Relaxed structures from a DFT study of an adlayer of atomic C on Ru/Si-terminated CsCl-type RuSi(110)

They can include metastable forms and reference structures, such as a clean host or a free molecule. Learned potentials proposed many of the starting structures, and made any amorphous part.

A slab (C8Ru32Si32), relaxed in rev-vdW-DF2 with the first 32 atoms held:
72
Lattice="10.1525 0 0 -3.3842 9.5719 0 0 0 22.5" pbc="T T F"
Ru 0.846 1.196 6
Si 3.384 1.196 6
Ru 5.922 1.196 6
Si 8.46 1.196 6
Si 0 3.59 6
Ru 2.538 3.59 6
Si 5.076 3.59 6
Ru 7.614 3.59 6
Ru -0.846 5.982 6
Si 1.692 5.982 6
Ru 4.23 5.982 6
Si 6.768 5.982 6
Si -1.692 8.375 6
Ru 0.846 8.375 6
Si 3.384 8.375 6
Ru 5.922 8.375 6
Si 0 0 8.072
Ru 2.538 0 8.072
Si 5.076 0 8.072
Ru 7.614 0 8.072
Ru -0.846 2.393 8.072
Si 1.692 2.393 8.072
Ru 4.23 2.393 8.072
Si 6.768 2.393 8.072
Si -1.692 4.786 8.072
Ru 0.846 4.786 8.072
Si 3.384 4.786 8.072
Ru 5.922 4.786 8.072
Ru -2.538 7.179 8.072
Si 0 7.179 8.072
Ru 2.538 7.179 8.072
Si 5.076 7.179 8.072
Ru 7.635 3.567 10.048
Si 8.444 1.143 10.098
Ru 5.92 1.223 10.057
Ru 0.846 1.252 10.129
Si 5.047 3.538 10.095
Si 0.013 3.575 10.131
Ru 2.581 3.617 10.091
Ru -0.847 5.982 10.068
Si 1.698 5.988 10.1
Ru 4.224 6.015 10.065
Si 6.793 5.96 10.147
Si -1.683 8.381 10.133
Ru 0.835 8.364 10.078
Si 3.386 8.386 10.115
Ru 5.961 8.357 10.143
Si 3.397 1.183 10.228
Ru 5.881 4.675 11.972
Ru 2.471 0.003 12.115
Ru 9.231 2.466 12.107
Ru 0.733 4.709 12.075
Ru 2.587 7.247 12.126
Ru 7.575 7.207 12.12
Ru 4.183 9.526 12.108
Ru 4.18 2.407 12.205
Si 6.494 2.064 12.342
C 7.53 3.62 12.324
C 4.223 5.907 12.273
C -0.855 6.071 12.263
Si 0.242 7.527 12.331
C 0.879 1.312 12.412
Si 3.013 4.594 12.471
Si 5.222 7.356 12.554
Si 6.498 9.517 12.728
C 2.556 8.902 13.101
Si 4.405 0.325 13.237
Si -1.581 4.753 13.366
Si 1.35 2.712 13.518
C 3.095 3.189 13.642
C -0.161 3.663 13.731
C 6.523 7.967 13.7

A slab (C8Ru32Si32), relaxed in rev-vdW-DF2 with the first 32 atoms held:
72
Lattice="10.1525 0 0 -3.3842 9.5719 0 0 0 22.5" pbc="T T F"
Ru 0.846 1.196 6
Si 3.384 1.196 6
Ru 5.922 1.196 6
Si 8.46 1.196 6
Si 0 3.59 6
Ru 2.538 3.59 6
Si 5.076 3.59 6
Ru 7.614 3.59 6
Ru -0.846 5.982 6
Si 1.692 5.982 6
Ru 4.23 5.982 6
Si 6.768 5.982 6
Si -1.692 8.375 6
Ru 0.846 8.375 6
Si 3.384 8.375 6
Ru 5.922 8.375 6
Si 0 0 8.072
Ru 2.538 0 8.072
Si 5.076 0 8.072
Ru 7.614 0 8.072
Ru -0.846 2.393 8.072
Si 1.692 2.393 8.072
Ru 4.23 2.393 8.072
Si 6.768 2.393 8.072
Si -1.692 4.786 8.072
Ru 0.846 4.786 8.072
Si 3.384 4.786 8.072
Ru 5.922 4.786 8.072
Ru -2.538 7.179 8.072
Si 0 7.179 8.072
Ru 2.538 7.179 8.072
Si 5.076 7.179 8.072
Ru 2.517 3.602 10.046
Ru 4.228 5.957 10.032
Ru 0.855 1.193 10.078
Si 3.392 1.22 10.145
Ru 5.901 1.166 10.06
Si 8.445 1.169 10.108
Si -0.017 3.603 10.129
Si 5.096 3.64 10.104
Ru 7.566 3.552 10.094
Ru -0.858 5.938 10.113
Si 1.721 6.05 10.096
Si 6.772 5.973 10.141
Ru 5.95 8.345 10.116
Ru 0.786 8.355 10.105
Si 3.381 8.375 10.134
Si -1.693 8.383 10.187
Ru 4.291 2.507 11.992
Ru -0.757 2.481 12.079
Ru 0.903 4.742 12.073
Ru 5.955 4.876 12.14
Ru 2.638 7.186 12.08
Ru 7.535 7.187 12.143
Ru 4.205 9.564 12.069
Ru 2.67 0.054 12.15
C 0.902 1.122 12.272
C 5.875 1.266 12.323
C 2.598 3.562 12.32
Si 3.64 5.073 12.293
C -0.894 6.002 12.349
Si 7.076 2.65 12.469
Si 0.304 7.374 12.512
Si 6.453 9.397 12.569
Si 4.996 7.171 12.74
Si 2.015 9.278 13.184
Si 1.544 2.485 13.374
Si -1.369 4.566 13.428
C 7.027 4.142 13.594
C 6.467 7.878 13.625
C 0.282 8.88 13.637
C 0.106 3.568 13.698

A slab (C10Ru32Si32), relaxed in rev-vdW-DF2 with the first 32 atoms held:
74
Lattice="10.1525 0 0 -3.3842 9.5719 0 0 0 22.5" pbc="T T F"
Ru 0.846 1.196 6
Si 3.384 1.196 6
Ru 5.922 1.196 6
Si 8.46 1.196 6
Si 0 3.59 6
Ru 2.538 3.59 6
Si 5.076 3.59 6
Ru 7.614 3.59 6
Ru -0.846 5.982 6
Si 1.692 5.982 6
Ru 4.23 5.982 6
Si 6.768 5.982 6
Si -1.692 8.375 6
Ru 0.846 8.375 6
Si 3.384 8.375 6
Ru 5.922 8.375 6
Si 0 0 8.072
Ru 2.538 0 8.072
Si 5.076 0 8.072
Ru 7.614 0 8.072
Ru -0.846 2.393 8.072
Si 1.692 2.393 8.072
Ru 4.23 2.393 8.072
Si 6.768 2.393 8.072
Si -1.692 4.786 8.072
Ru 0.846 4.786 8.072
Si 3.384 4.786 8.072
Ru 5.922 4.786 8.072
Ru -2.538 7.179 8.072
Si 0 7.179 8.072
Ru 2.538 7.179 8.072
Si 5.076 7.179 8.072
Ru 5.892 1.143 10.084
Ru 0.876 1.25 10.084
Si 3.384 1.196 10.143
Si 8.46 1.196 10.058
Si 0 3.589 10.143
Ru 2.6 3.623 10.09
Si 5.076 3.589 10.138
Ru 7.553 3.556 10.09
Ru -0.876 5.929 10.084
Si 1.692 5.982 10.058
Ru 4.26 6.036 10.084
Si 6.768 5.982 10.143
Ru 0.784 8.341 10.09
Si -1.692 8.375 10.138
Si 3.384 8.376 10.143
Ru 5.984 8.409 10.09
Ru 2.575 0.013 12.109
Ru -0.827 2.426 12.071
Ru 4.192 2.379 12.109
Ru 0.827 4.753 12.071
Ru 5.959 4.799 12.109
Ru 2.557 7.212 12.071
Ru 7.577 7.165 12.109
Ru 4.211 9.539 12.07
C 0.92 1.202 12.307
C 5.847 1.19 12.306
C -0.921 5.976 12.306
C 4.304 5.989 12.306
Si 7.028 2.589 12.461
Si 3.124 4.59 12.462
Si 0.26 7.375 12.461
Si 6.508 9.375 12.462
Si 1.454 2.653 13.346
Si -1.454 4.525 13.346
Si 4.838 7.439 13.346
Si 1.93 9.312 13.346
C 3.192 3.095 13.57
C 6.96 4.083 13.57
C 6.577 7.881 13.57
C 0.192 8.869 13.569
C 0 3.59 13.757
C 3.384 8.376 13.757

A slab (C10Ru32Si32), relaxed in rev-vdW-DF2 with the first 32 atoms held:
74
Lattice="10.1525 0 0 -3.3842 9.5719 0 0 0 22.5" pbc="T T F"
Ru 0.846 1.196 6
Si 3.384 1.196 6
Ru 5.922 1.196 6
Si 8.46 1.196 6
Si 0 3.59 6
Ru 2.538 3.59 6
Si 5.076 3.59 6
Ru 7.614 3.59 6
Ru -0.846 5.982 6
Si 1.692 5.982 6
Ru 4.23 5.982 6
Si 6.768 5.982 6
Si -1.692 8.375 6
Ru 0.846 8.375 6
Si 3.384 8.375 6
Ru 5.922 8.375 6
Si 0 0 8.072
Ru 2.538 0 8.072
Si 5.076 0 8.072
Ru 7.614 0 8.072
Ru -0.846 2.393 8.072
Si 1.692 2.393 8.072
Ru 4.23 2.393 8.072
Si 6.768 2.393 8.072
Si -1.692 4.786 8.072
Ru 0.846 4.786 8.072
Si 3.384 4.786 8.072
Ru 5.922 4.786 8.072
Ru -2.538 7.179 8.072
Si 0 7.179 8.072
Ru 2.538 7.179 8.072
Si 5.076 7.179 8.072
Ru 2.538 3.589 10.03
Ru 0.846 8.375 10.03
Ru 0.878 1.208 10.095
Si 3.384 1.196 10.125
Ru 5.89 1.184 10.095
Si -0.02 3.599 10.102
Si 5.096 3.579 10.101
Ru 7.614 3.59 10.121
Ru -0.814 5.994 10.095
Si 1.692 5.982 10.125
Ru 4.199 5.971 10.096
Si -1.712 8.385 10.102
Si 3.404 8.366 10.102
Ru 5.922 8.376 10.121
Si 8.46 1.196 10.182
Si 6.769 5.982 10.182
Ru 7.649 0.047 12.124
Ru 9.272 2.347 12.123
Ru 4.266 2.435 12.081
Ru 0.811 4.745 12.081
Ru 5.957 4.832 12.124
Ru 7.579 7.132 12.124
Ru 2.574 7.221 12.081
Ru -0.881 9.53 12.081
C 2.538 3.589 12.178
C 0.846 8.375 12.178
Si 5.341 0.232 12.422
Si 1.427 2.161 12.422
Si 3.649 5.017 12.421
Si -0.266 6.947 12.422
C 7.614 3.59 12.487
C 5.922 8.376 12.487
Si 9.932 0.268 13.422
Si 6.989 2.125 13.422
Si 8.24 5.054 13.422
Si 5.297 6.912 13.423
C 1.535 0.694 13.563
C 5.234 1.699 13.564
C -0.157 5.48 13.564
C 3.542 6.485 13.563
C 8.461 1.197 13.804
C 6.768 5.982 13.803

A slab (C10Ru32Si32), relaxed in rev-vdW-DF2 with the first 32 atoms held:
74
Lattice="10.1525 0 0 -3.3842 9.5719 0 0 0 22.5" pbc="T T F"
Ru 0.846 1.196 6
Si 3.384 1.196 6
Ru 5.922 1.196 6
Si 8.46 1.196 6
Si 0 3.59 6
Ru 2.538 3.59 6
Si 5.076 3.59 6
Ru 7.614 3.59 6
Ru -0.846 5.982 6
Si 1.692 5.982 6
Ru 4.23 5.982 6
Si 6.768 5.982 6
Si -1.692 8.375 6
Ru 0.846 8.375 6
Si 3.384 8.375 6
Ru 5.922 8.375 6
Si 0 0 8.072
Ru 2.538 0 8.072
Si 5.076 0 8.072
Ru 7.614 0 8.072
Ru -0.846 2.393 8.072
Si 1.692 2.393 8.072
Ru 4.23 2.393 8.072
Si 6.768 2.393 8.072
Si -1.692 4.786 8.072
Ru 0.846 4.786 8.072
Si 3.384 4.786 8.072
Ru 5.922 4.786 8.072
Ru -2.538 7.179 8.072
Si 0 7.179 8.072
Ru 2.538 7.179 8.072
Si 5.076 7.179 8.072
Ru 4.258 5.962 10.042
Ru 0.806 1.224 10.143
Ru 5.92 1.204 10.06
Si 8.472 1.154 10.086
Si 0.037 3.594 10.097
Ru 2.566 3.615 10.108
Si 5.097 3.561 10.111
Ru 7.65 3.568 10.062
Ru -0.834 5.988 10.079
Si 1.688 6.033 10.077
Si 6.799 5.968 10.117
Ru 5.918 8.336 10.097
Ru 0.801 8.435 10.108
Si 3.346 8.35 10.077
Si 3.338 1.216 10.184
Si -1.719 8.392 10.176
Ru 7.652 0.102 12.045
Ru 5.955 4.747 11.996
Ru 2.542 7.129 12.006
Ru 4.21 2.43 12.116
Ru 0.77 4.708 12.088
Ru 7.572 7.177 12.117
C 5.846 1.193 12.217
Ru 9.216 2.448 12.174
Ru -0.862 9.524 12.163
C 7.527 3.62 12.34
C 4.292 5.95 12.289
C -0.891 6.047 12.25
Si 3.097 4.602 12.453
Si 5.141 7.535 12.459
Si 1.583 9.215 12.517
C 0.879 1.171 12.56
Si 0.389 7.147 12.941
Si 6.849 2.213 13.389
Si -1.53 4.724 13.389
Si 9.785 0.149 13.456
Si 1.424 2.671 13.473
C 3.161 3.15 13.582
C 6.552 7.926 13.579
C 8.336 1.192 13.715
C -0.06 3.674 13.72
C 0.14 8.822 13.658

A slab (C12Ru32Si32), relaxed in rev-vdW-DF2 with the first 32 atoms held:
76
Lattice="10.1525 0 0 -3.3842 9.5719 0 0 0 22.5" pbc="T T F"
Ru 0.846 1.196 6
Si 3.384 1.196 6
Ru 5.922 1.196 6
Si 8.46 1.196 6
Si 0 3.59 6
Ru 2.538 3.59 6
Si 5.076 3.59 6
Ru 7.614 3.59 6
Ru -0.846 5.982 6
Si 1.692 5.982 6
Ru 4.23 5.982 6
Si 6.768 5.982 6
Si -1.692 8.375 6
Ru 0.846 8.375 6
Si 3.384 8.375 6
Ru 5.922 8.375 6
Si 0 0 8.072
Ru 2.538 0 8.072
Si 5.076 0 8.072
Ru 7.614 0 8.072
Ru -0.846 2.393 8.072
Si 1.692 2.393 8.072
Ru 4.23 2.393 8.072
Si 6.768 2.393 8.072
Si -1.692 4.786 8.072
Ru 0.846 4.786 8.072
Si 3.384 4.786 8.072
Ru 5.922 4.786 8.072
Ru -2.538 7.179 8.072
Si 0 7.179 8.072
Ru 2.538 7.179 8.072
Si 5.076 7.179 8.072
Ru 5.929 1.127 10.123
Si 8.46 1.197 10.054
Ru 0.84 1.267 10.124
Si 5.064 3.5 10.118
Si 0.032 3.624 10.081
Ru 2.581 3.612 10.097
Ru 7.62 3.561 10.09
Ru -0.879 5.992 10.063
Si 1.692 5.982 10.053
Ru 4.262 5.975 10.063
Si 6.768 5.982 10.075
Si 3.353 8.342 10.081
Ru 0.804 8.354 10.098
Ru 5.917 8.405 10.089
Si -1.68 8.466 10.119
Si 3.385 1.197 10.196
Ru 0.719 4.751 12.041
Ru 6.008 4.833 12.022
Ru 7.527 7.133 12.022
Ru 2.665 7.216 12.042
Ru 7.688 0 12.118
Ru 9.234 2.397 12.119
Ru 2.526 0.039 12.155
Ru 4.243 2.356 12.155
C 4.247 5.889 12.247
C -0.864 6.077 12.246
C 7.58 3.61 12.334
C 5.956 8.356 12.33
C 5.824 1.075 12.437
C 0.945 1.321 12.433
Si 3.041 4.525 12.393
Si 0.342 7.441 12.393
Si 9.969 0.198 13.373
Si 6.955 2.194 13.378
Si 8.377 4.924 13.42
Si 5.161 7.041 13.419
Si 1.345 2.839 13.461
Si 2.04 9.129 13.464
C 3.163 3.077 13.563
C 0.223 8.886 13.564
C 8.463 1.197 13.662
C -0.205 3.806 13.698
C 6.769 5.983 13.669
C 3.591 8.161 13.697

A slab (C12Ru32Si32), relaxed in rev-vdW-DF2 with the first 32 atoms held:
76
Lattice="10.1525 0 0 -3.3842 9.5719 0 0 0 22.5" pbc="T T F"
Ru 0.846 1.196 6
Si 3.384 1.196 6
Ru 5.922 1.196 6
Si 8.46 1.196 6
Si 0 3.59 6
Ru 2.538 3.59 6
Si 5.076 3.59 6
Ru 7.614 3.59 6
Ru -0.846 5.982 6
Si 1.692 5.982 6
Ru 4.23 5.982 6
Si 6.768 5.982 6
Si -1.692 8.375 6
Ru 0.846 8.375 6
Si 3.384 8.375 6
Ru 5.922 8.375 6
Si 0 0 8.072
Ru 2.538 0 8.072
Si 5.076 0 8.072
Ru 7.614 0 8.072
Ru -0.846 2.393 8.072
Si 1.692 2.393 8.072
Ru 4.23 2.393 8.072
Si 6.768 2.393 8.072
Si -1.692 4.786 8.072
Ru 0.846 4.786 8.072
Si 3.384 4.786 8.072
Ru 5.922 4.786 8.072
Ru -2.538 7.179 8.072
Si 0 7.179 8.072
Ru 2.538 7.179 8.072
Si 5.076 7.179 8.072
Ru 0.81 1.222 10.024
Ru 2.525 3.603 10.041
Ru 7.63 3.578 10.046
Ru 4.248 5.97 10.034
Ru 5.905 8.383 10.041
Ru 5.939 1.147 10.08
Si 8.484 1.153 10.058
Si 0.049 3.582 10.058
Ru -0.793 5.983 10.079
Si 1.748 6.02 10.127
Si 3.367 8.31 10.128
Ru 0.843 8.378 10.062
Si 3.331 1.177 10.201
Si 5.043 3.606 10.18
Si 6.742 6.008 10.179
Si -1.691 8.432 10.201
Ru 9.288 2.406 12.124
Ru 4.178 2.452 12.057
C 7.58 3.614 12.091
Ru 5.933 4.779 12.137
Ru 7.542 7.206 12.057
Ru 2.388 0.107 12.164
C 5.77 1.086 12.158
Ru 0.918 4.715 12.16
C -0.791 6.163 12.157
Ru 2.715 7.054 12.216
Ru 4.321 9.527 12.16
C 0.846 1.196 12.753
C 2.682 3.443 12.982
C 6.108 8.288 12.98
Si 6.709 2.333 13.142
Si -1.658 4.865 13.142
Si 0.365 7.182 13.129
Si 1.812 9.229 13.131
C 4.529 5.771 13.224
C 0.082 8.916 13.548
C 8.217 1.361 13.63
C -0.238 3.765 13.63
Si 9.727 0.336 13.712
Si 1.232 2.682 13.713
Si 3.034 4.999 13.775
C 1.562 6.018 13.755
Si 4.759 7.438 13.775
C 3.307 8.486 13.756

A slab (C13Ru32Si32), relaxed in rev-vdW-DF2 with the first 32 atoms held:
77
Lattice="10.1525 0 0 -3.3842 9.5719 0 0 0 22.5" pbc="T T F"
Ru 0.846 1.196 6
Si 3.384 1.196 6
Ru 5.922 1.196 6
Si 8.46 1.196 6
Si 0 3.59 6
Ru 2.538 3.59 6
Si 5.076 3.59 6
Ru 7.614 3.59 6
Ru -0.846 5.982 6
Si 1.692 5.982 6
Ru 4.23 5.982 6
Si 6.768 5.982 6
Si -1.692 8.375 6
Ru 0.846 8.375 6
Si 3.384 8.375 6
Ru 5.922 8.375 6
Si 0 0 8.072
Ru 2.538 0 8.072
Si 5.076 0 8.072
Ru 7.614 0 8.072
Ru -0.846 2.393 8.072
Si 1.692 2.393 8.072
Ru 4.23 2.393 8.072
Si 6.768 2.393 8.072
Si -1.692 4.786 8.072
Ru 0.846 4.786 8.072
Si 3.384 4.786 8.072
Ru 5.922 4.786 8.072
Ru -2.538 7.179 8.072
Si 0 7.179 8.072
Ru 2.538 7.179 8.072
Si 5.076 7.179 8.072
Ru 5.954 1.16 10.038
Ru 0.856 1.24 10.121
Si 3.437 1.231 10.135
Si 8.434 1.19 10.068
Si 0.023 3.639 10.091
Ru 2.575 3.615 10.088
Ru 7.624 3.574 10.081
Ru -0.894 6.02 10.075
Si 1.649 5.992 10.087
Ru 4.236 5.98 10.064
Si 6.772 5.968 10.056
Si -1.638 8.416 10.109
Ru 0.844 8.383 10.061
Si 3.357 8.369 10.1
Ru 5.925 8.389 10.111
Si 5.062 3.477 10.158
Ru 6.056 4.875 12.003
Ru 2.567 7.273 12.036
Ru 9.202 2.409 12.085
Ru 0.648 4.777 12.067
Ru -2.515 7.173 12.116
Ru -0.845 9.481 12.09
Ru 7.582 0.043 12.166
Ru 4.279 2.249 12.175
C 4.17 5.863 12.177
C 5.892 8.365 12.234
C 0.946 1.32 12.273
C 7.549 3.595 12.413
Si 2.988 4.49 12.37
C -0.878 6 12.565
C 0.857 8.358 12.666
C 5.864 1.228 12.865
Si 0.04 0.044 13.285
Si 5.111 7.032 13.309
Si 1.355 2.772 13.366
C 3.179 2.998 13.518
Si 8.296 4.828 13.638
Si -0.412 7.461 13.65
C 8.676 1.077 13.663
Si 7.21 2.188 13.668
C -0.189 3.699 13.687
C 6.668 5.977 13.666
C 3.607 8.111 13.67
C -1.871 8.556 13.661
Si 2.127 9.182 13.699

A slab (C13Ru32Si32), relaxed in rev-vdW-DF2 with the first 32 atoms held:
77
Lattice="10.1525 0 0 -3.3842 9.5719 0 0 0 22.5" pbc="T T F"
Ru 0.846 1.196 6
Si 3.384 1.196 6
Ru 5.922 1.196 6
Si 8.46 1.196 6
Si 0 3.59 6
Ru 2.538 3.59 6
Si 5.076 3.59 6
Ru 7.614 3.59 6
Ru -0.846 5.982 6
Si 1.692 5.982 6
Ru 4.23 5.982 6
Si 6.768 5.982 6
Si -1.692 8.375 6
Ru 0.846 8.375 6
Si 3.384 8.375 6
Ru 5.922 8.375 6
Si 0 0 8.072
Ru 2.538 0 8.072
Si 5.076 0 8.072
Ru 7.614 0 8.072
Ru -0.846 2.393 8.072
Si 1.692 2.393 8.072
Ru 4.23 2.393 8.072
Si 6.768 2.393 8.072
Si -1.692 4.786 8.072
Ru 0.846 4.786 8.072
Si 3.384 4.786 8.072
Ru 5.922 4.786 8.072
Ru -2.538 7.179 8.072
Si 0 7.179 8.072
Ru 2.538 7.179 8.072
Si 5.076 7.179 8.072
Ru 0.809 1.224 10.01
Ru 2.522 3.604 10.04
Ru 5.942 1.181 10.057
Si 8.502 1.185 10.052
Si 0.042 3.582 10.1
Si 5.026 3.581 10.098
Ru 7.662 3.592 10.086
Ru -0.778 5.996 10.117
Si 1.734 5.975 10.099
Ru 4.25 5.975 10.069
Si 6.762 5.992 10.126
Si 3.379 8.323 10.063
Si -1.664 8.446 10.106
Ru 0.858 8.415 10.099
Ru 5.9 8.383 10.096
Si 3.301 1.208 10.242
Ru 7.534 7.173 12.045
Ru 7.623 0.003 12.111
C 5.756 1.105 12.143
Ru 4.251 2.532 12.057
Ru 5.969 4.799 12.097
Ru 2.302 0.014 12.167
Ru -0.833 2.358 12.166
C 7.658 3.615 12.171
Ru 0.968 4.713 12.182
C -0.751 6.101 12.248
Ru 2.649 7.125 12.174
Si 1.389 9.176 12.363
C 5.979 8.365 12.516
C 4.367 5.857 12.762
C 0.815 1.103 12.936
C 2.708 3.416 13.006
Si 6.686 2.333 13.151
Si -1.667 4.881 13.297
Si 0.307 7.117 13.353
C 3.801 8.133 13.425
C 8.163 1.323 13.643
C 0.016 8.886 13.578
Si 9.606 0.192 13.744
Si 1.239 2.666 13.734
C -0.216 3.763 13.691
Si 3.1 5.02 13.719
C 6.994 5.932 13.665
Si 5.468 6.986 13.701
C 1.631 6.031 13.77

A slab (C14Ru32Si32), relaxed in rev-vdW-DF2 with the first 32 atoms held:
78
Lattice="10.1525 0 0 -3.3842 9.5719 0 0 0 22.5" pbc="T T F"
Ru 0.846 1.196 6
Si 3.384 1.196 6
Ru 5.922 1.196 6
Si 8.46 1.196 6
Si 0 3.59 6
Ru 2.538 3.59 6
Si 5.076 3.59 6
Ru 7.614 3.59 6
Ru -0.846 5.982 6
Si 1.692 5.982 6
Ru 4.23 5.982 6
Si 6.768 5.982 6
Si -1.692 8.375 6
Ru 0.846 8.375 6
Si 3.384 8.375 6
Ru 5.922 8.375 6
Si 0 0 8.072
Ru 2.538 0 8.072
Si 5.076 0 8.072
Ru 7.614 0 8.072
Ru -0.846 2.393 8.072
Si 1.692 2.393 8.072
Ru 4.23 2.393 8.072
Si 6.768 2.393 8.072
Si -1.692 4.786 8.072
Ru 0.846 4.786 8.072
Si 3.384 4.786 8.072
Ru 5.922 4.786 8.072
Ru -2.538 7.179 8.072
Si 0 7.179 8.072
Ru 2.538 7.179 8.072
Si 5.076 7.179 8.072
Ru 5.958 1.151 10.026
Ru 7.611 3.598 10.034
Ru 0.856 1.238 10.118
Si 8.43 1.179 10.069
Si 5.076 3.493 10.085
Si 0.029 3.647 10.126
Ru 2.574 3.624 10.125
Ru -0.853 6.011 10.064
Si 1.632 5.994 10.124
Ru 4.238 6.006 10.056
Si 6.812 6.003 10.071
Ru 0.849 8.384 10.062
Si 3.359 8.372 10.142
Ru 5.929 8.396 10.122
Si 3.439 1.216 10.172
Si -1.636 8.415 10.156
Ru 6.061 4.835 12.01
Ru 9.053 2.456 12.083
C 4.257 6.024 12.053
Ru 7.549 0.059 12.206
C 0.852 1.267 12.165
Ru 4.414 2.223 12.19
C 7.533 3.615 12.208
Ru -2.478 7.172 12.154
Ru 2.464 7.246 12.157
C 5.912 8.394 12.23
Ru -0.746 9.517 12.215
Ru 0.687 4.859 12.276
Si 3.499 4.318 12.386
C -0.948 5.901 12.934
C 0.87 8.374 13.05
C 5.955 1.363 13.226
C 2.927 1.793 13.24
C 2.225 5.41 13.187
Si 0.026 0.063 13.315
Si 1.245 2.668 13.325
Si 5.135 7.084 13.331
C 8.683 1.083 13.697
C 6.61 5.959 13.688
C 3.653 8.144 13.73
C -1.908 8.581 13.736
C -0.256 3.597 13.757
Si 8.11 4.695 13.842
Si -0.493 7.452 13.806
Si 2.224 9.256 13.853
Si 7.345 2.308 13.987

A slab (C14Ru32Si32), relaxed in rev-vdW-DF2 with the first 32 atoms held:
78
Lattice="10.1525 0 0 -3.3842 9.5719 0 0 0 22.5" pbc="T T F"
Ru 0.846 1.196 6
Si 3.384 1.196 6
Ru 5.922 1.196 6
Si 8.46 1.196 6
Si 0 3.59 6
Ru 2.538 3.59 6
Si 5.076 3.59 6
Ru 7.614 3.59 6
Ru -0.846 5.982 6
Si 1.692 5.982 6
Ru 4.23 5.982 6
Si 6.768 5.982 6
Si -1.692 8.375 6
Ru 0.846 8.375 6
Si 3.384 8.375 6
Ru 5.922 8.375 6
Si 0 0 8.072
Ru 2.538 0 8.072
Si 5.076 0 8.072
Ru 7.614 0 8.072
Ru -0.846 2.393 8.072
Si 1.692 2.393 8.072
Ru 4.23 2.393 8.072
Si 6.768 2.393 8.072
Si -1.692 4.786 8.072
Ru 0.846 4.786 8.072
Si 3.384 4.786 8.072
Ru 5.922 4.786 8.072
Ru -2.538 7.179 8.072
Si 0 7.179 8.072
Ru 2.538 7.179 8.072
Si 5.076 7.179 8.072
Ru 5.954 1.159 10.016
Ru 7.632 3.588 10.032
Ru 0.842 8.376 10.049
Ru 0.859 1.24 10.122
Si 8.433 1.172 10.068
Si 5.066 3.493 10.11
Si 0.032 3.629 10.107
Ru 2.568 3.626 10.122
Ru -0.868 6.016 10.053
Si 1.641 5.992 10.112
Ru 4.223 5.994 10.069
Si 6.802 5.998 10.067
Si -1.637 8.398 10.141
Si 3.361 8.385 10.119
Ru 5.92 8.386 10.125
Si 3.459 1.232 10.224
Ru 6.095 4.822 11.992
Ru 9.094 2.442 12.084
C 4.214 5.913 12.098
Ru 2.417 7.298 12.148
Ru -0.862 9.446 12.121
Ru 7.539 0.071 12.193
C 0.922 1.291 12.229
Ru 4.446 2.299 12.202
C 7.574 3.618 12.202
Ru 0.617 4.917 12.236
Ru -2.508 7.158 12.171
C 5.87 8.369 12.237
Si 3.269 4.344 12.457
C -0.984 5.929 12.956
C 0.819 8.448 12.962
C 5.991 1.384 13.148
C 2.068 5.598 13.178
Si 0.006 0.058 13.288
Si 5.07 7.055 13.313
Si 1.293 2.706 13.351
C 3.127 2.692 13.481
C 8.684 1.079 13.703
C -0.228 3.635 13.728
C 6.578 5.956 13.678
C 3.606 8.169 13.708
C -1.946 8.574 13.723
Si -0.498 7.494 13.798
Si 2.179 9.305 13.81
Si 8.095 4.708 13.861
Si 7.361 2.32 13.968

A slab (C14Ru32Si32), relaxed in rev-vdW-DF2 with the first 32 atoms held:
78
Lattice="10.1525 0 0 -3.3842 9.5719 0 0 0 22.5" pbc="T T F"
Ru 0.846 1.196 6
Si 3.384 1.196 6
Ru 5.922 1.196 6
Si 8.46 1.196 6
Si 0 3.59 6
Ru 2.538 3.59 6
Si 5.076 3.59 6
Ru 7.614 3.59 6
Ru -0.846 5.982 6
Si 1.692 5.982 6
Ru 4.23 5.982 6
Si 6.768 5.982 6
Si -1.692 8.375 6
Ru 0.846 8.375 6
Si 3.384 8.375 6
Ru 5.922 8.375 6
Si 0 0 8.072
Ru 2.538 0 8.072
Si 5.076 0 8.072
Ru 7.614 0 8.072
Ru -0.846 2.393 8.072
Si 1.692 2.393 8.072
Ru 4.23 2.393 8.072
Si 6.768 2.393 8.072
Si -1.692 4.786 8.072
Ru 0.846 4.786 8.072
Si 3.384 4.786 8.072
Ru 5.922 4.786 8.072
Ru -2.538 7.179 8.072
Si 0 7.179 8.072
Ru 2.538 7.179 8.072
Si 5.076 7.179 8.072
Ru 0.805 1.211 10.025
Si 3.302 1.157 10.122
Ru 5.94 1.191 10.08
Si 8.489 1.189 10.076
Si 0.003 3.562 10.069
Ru 2.524 3.601 10.072
Si 5.057 3.574 10.052
Ru 7.643 3.583 10.111
Ru -0.797 6.003 10.112
Si 1.722 6.001 10.069
Ru 4.259 5.969 10.113
Si 6.792 6.014 10.065
Si 3.393 8.346 10.052
Ru 0.871 8.415 10.094
Ru 5.911 8.387 10.109
Si -1.658 8.449 10.166
Ru 4.241 2.542 11.997
Ru 7.521 7.067 12.03
Ru 0.912 4.712 12.072
Ru 5.941 4.749 12.074
Ru 4.204 9.548 12.122
Ru 2.412 0.084 12.157
C 5.803 1.122 12.228
Ru -0.803 2.362 12.171
Ru 2.592 7.108 12.151
C 7.629 3.543 12.264
C -0.778 6.106 12.294
C 2.559 3.54 12.406
C 4.295 5.903 12.445
Si 1.408 9.189 12.363
C 6.048 8.38 12.503
C 0.918 1.182 12.933
Si -1.692 4.848 13.331
Si 6.616 2.381 13.353
Si 0.446 6.972 13.405
C 3.838 8.1 13.409
C -0.03 8.745 13.529
Si 9.672 0.255 13.646
C 5.097 3.515 13.645
Si 3.497 4.675 13.6
Si 5.421 6.927 13.569
C 8.175 1.325 13.672
Si 1.355 2.781 13.703
C -0.189 3.769 13.652
C 1.86 5.849 13.696
C 6.931 5.872 13.675
